Relaxed structures: SrTi0.25Ge0.75O3/KTaO3 on AgNbO3(001)

Each layer is strained to the substrate's lattice, and an alloy is one ordered cell. In a superlattice, the layers' middles were held while the interfaces relaxed.

Bulk SrTi0.25Ge0.75O3, strained in its (001) plane, started from a⁻a⁻c⁻ tilts (SrTi0.25Ge0.75O3), relaxed in r2SCAN:
{"group": "C2/m", "cell": {"a": 7.856, "b": 7.856, "c": 7.525, "beta": 90.0}, "sites": [["Ge", "2b", 0, 0.5, 0], ["Ge", "2c", 0, 0, 0.5], ["Ge", "2d", 0, 0.5, 0.5], ["O", "4g", 0, 0.2543, 0], ["O", "4h", 0, 0.2504, 0.5], ["O", "4i", 0, 0, 0.7441], ["O", "4i", 0.0001, 0.5, 0.2521], ["O", "4i", 0.2457, 0.5, 0], ["O", "4i", 0.2496, 0.5, 0.5001], ["Sr", "8j", 0.25, 0.25, 0.7468], ["Ti", "2a", 0, 0, 0]]}

A superlattice of the two layers (10 Ge, 11 K, 72 O, 13 Sr, 11 Ta and 3 Ti atoms), relaxed in r2SCAN:
120
Lattice="5.555 0 0 0 5.555 0 -0.003 -0.0002 46.5299" pbc="T T T"
Ta 0.001 0 0.095
Ge 2.778 2.778 0.075
O 0 0 2.025
K 2.778 0 1.991
K 0 2.778 1.991
O 2.778 2.777 1.981
O 1.386 1.387 4.012
O 4.168 1.385 4.012
Ta 2.778 2.778 3.961
O 1.388 4.17 4.012
O 4.171 4.167 4.012
Ta 0 0 4.052
O 0 0 6.027
K 2.778 0 6.015
K 0 2.778 6.015
O 2.778 2.777 6.012
Ta 0 0 8.026
O 1.387 1.39 8.025
O 4.165 1.387 8.027
Ta 2.777 2.777 8.026
O 1.39 4.168 8.025
O 4.168 4.165 8.027
O 0.001 0 10.033
K 2.777 0 10.033
K 0 2.777 10.033
O 2.777 2.778 10.033
Ta 0 0 12.039
O 1.387 1.39 12.04
O 4.165 1.387 12.039
Ta 2.777 2.777 12.039
O 1.39 4.168 12.04
O 4.168 4.165 12.039
O -0.001 0 14.046
K 2.778 0 14.046
K 0 2.778 14.046
O 2.778 2.777 14.046
Ta 0 0 16.044
O 1.388 1.39 16.05
Ta 2.777 2.778 16.05
O 1.389 4.166 16.05
O 4.165 1.389 16.05
O 4.167 4.165 16.05
O 0 0 18.045
K 2.777 0 18.041
K 0 2.778 18.053
O 2.777 2.777 18.06
Ta -0.001 0 20.053
O 1.404 1.374 20.071
O 4.146 1.37 20.072
Ta 2.777 2.778 20.071
O 1.408 4.184 20.072
O 4.151 4.18 20.07
O -0.001 -0.001 22.004
O 2.777 2.777 22.041
K -0.001 2.776 22.115
Sr 2.777 0 22.183
O 1.435 1.387 23.981
O 4.119 1.387 23.981
Ge 2.777 2.776 23.969
O 1.434 4.167 23.981
O 4.12 4.167 23.981
Ti -0.001 5.552 23.983
Sr 2.776 0 25.884
Sr -0.002 2.776 25.851
O 2.778 2.778 25.866
O -0.001 5.554 25.895
O 1.388 1.391 27.727
O 4.165 1.39 27.728
Ge 2.776 2.777 27.725
O 1.388 4.163 27.727
O 4.165 4.164 27.729
Ge -0.002 5.554 27.728
O 0 0 29.562
Sr 2.776 0 29.579
Sr -0.001 2.777 29.574
O 2.775 2.777 29.587
Ti -0.001 0 31.479
O 1.411 1.412 31.479
O 4.141 1.412 31.478
Ge 2.776 2.777 31.479
O 1.411 4.142 31.48
O 4.141 4.142 31.478
O -0.002 0 33.404
Sr 2.776 0 33.385
Sr -0.001 2.778 33.385
O 2.777 2.777 33.376
Ge -0.002 0 35.242
O 1.389 1.391 35.241
O 4.162 1.391 35.243
Ge 2.776 2.777 35.242
O 1.389 4.164 35.241
O 4.163 4.164 35.242
O -0.001 0 37.079
Sr 2.776 0 37.099
Sr -0.002 2.777 37.099
O 2.775 2.778 37.107
Ti -0.002 0.001 39.003
O 1.41 1.413 39.009
O 4.14 1.411 39.008
Ge 2.775 2.778 39.008
O 1.411 4.143 39.01
O 4.141 4.142 39.008
O -0.003 0 40.934
Sr 2.776 0 40.913
Sr -0.002 2.778 40.913
O 2.776 2.776 40.913
Ge -0.002 0 42.768
O 1.387 1.39 42.777
O 4.163 1.389 42.778
Ge 2.776 2.777 42.787
O 1.387 4.165 42.776
O 4.163 4.165 42.778
O -0.002 -0.001 44.607
Sr 2.775 0 44.621
Sr -0.002 2.777 44.621
O 2.774 2.778 44.659
O 1.409 1.412 46.518
O 4.14 1.412 46.517
O 1.409 4.143 46.518
O 4.14 4.143 46.517
